Relaxed point defects in Sr4Zr4O11 (Pm)

Each is one defect in a periodic cell, named by the atoms that it adds and removes. Nearby atoms may have rearranged, and its site needn't be the most stable one. Unless it was free, the lattice is the bulk crystal's, which may come from another functional.

One interstitial C atom (CO44Sr16Zr16, net moment 2 μB), relaxed in r2SCAN with the lattice free:
77
Lattice="11.5915 0 0.0006 5.7879 8.2971 5.834 5.7879 -8.2971 5.8341" pbc="T T T"
O 7.42 -1.833 1.448
O 1.641 -1.859 1.469
O 1.582 1.64 1.478
O 7.46 1.767 1.473
O 5.364 -0.028 2.604
O 11.157 0.013 2.618
Zr 11.547 -2.077 2.746
Zr 5.754 2.054 2.701
Zr 11.572 2.084 2.721
Zr 5.769 -2.099 2.755
O 11.879 -4.153 2.921
Sr 8.634 -0.065 2.925
Sr 2.841 0.009 2.862
O 9.896 -2.201 3.931
O 4.111 -2.433 4.026
O 4.111 2.355 3.972
O 9.941 2.493 4.025
O 12.845 -1.775 4.395
O 6.99 -1.606 4.352
O 12.816 1.781 4.404
O 7.022 1.905 4.403
Sr 5.645 4.145 5.42
Sr 5.717 -4.153 5.505
Sr 11.31 -4.153 5.543
O 14.926 0.008 5.531
O 9.109 0.124 5.523
Sr 11.505 4.145 5.462
Zr 8.6 -6.185 5.649
C 8.325 -4.153 5.64
Zr 8.6 -2.12 5.649
Zr 14.499 -6.364 5.66
Zr 14.499 -1.941 5.66
Zr 8.709 2.026 5.651
Zr 14.456 2.11 5.658
Zr 14.456 6.179 5.658
Zr 8.709 6.263 5.651
Sr 11.57 -0.043 5.796
Sr 5.858 0.084 5.825
Sr 5.858 8.206 5.825
O 10.361 -6.083 6.866
O 16.046 -5.843 6.936
O 16.046 -2.462 6.936
O 10.361 -2.223 6.866
O 16.124 2.369 6.869
O 10.265 2.498 6.947
O 10.265 5.791 6.947
O 16.124 5.92 6.869
O 13.248 -1.775 7.307
O 7.37 -1.648 7.312
O 13.207 1.825 7.282
O 7.428 1.851 7.303
Sr 8.7 -4.153 8.388
Sr 14.468 -4.153 8.423
O 11.152 0.02 8.438
O 11.879 -4.153 8.531
Zr 11.542 -2.062 8.535
O 16.945 -0.021 8.452
Sr 8.667 4.145 8.465
O 17.802 -4.153 8.617
Zr 17.36 -2.092 8.555
Zr 11.557 2.091 8.589
Zr 17.335 2.069 8.58
Sr 14.495 4.145 8.618
Sr 8.629 -0.017 8.696
O 11.982 4.145 8.744
Sr 14.422 0.057 8.759
O 9.899 -2.363 9.806
O 15.684 2.193 9.765
O 15.729 -2.501 9.859
O 9.899 2.425 9.86
O 12.809 -1.913 10.237
O 18.604 -1.789 10.238
O 12.778 1.598 10.186
O 18.633 1.767 10.229
O 14.897 -0.132 11.357
O 20.714 -0.016 11.365
Sr 17.358 0.035 11.63
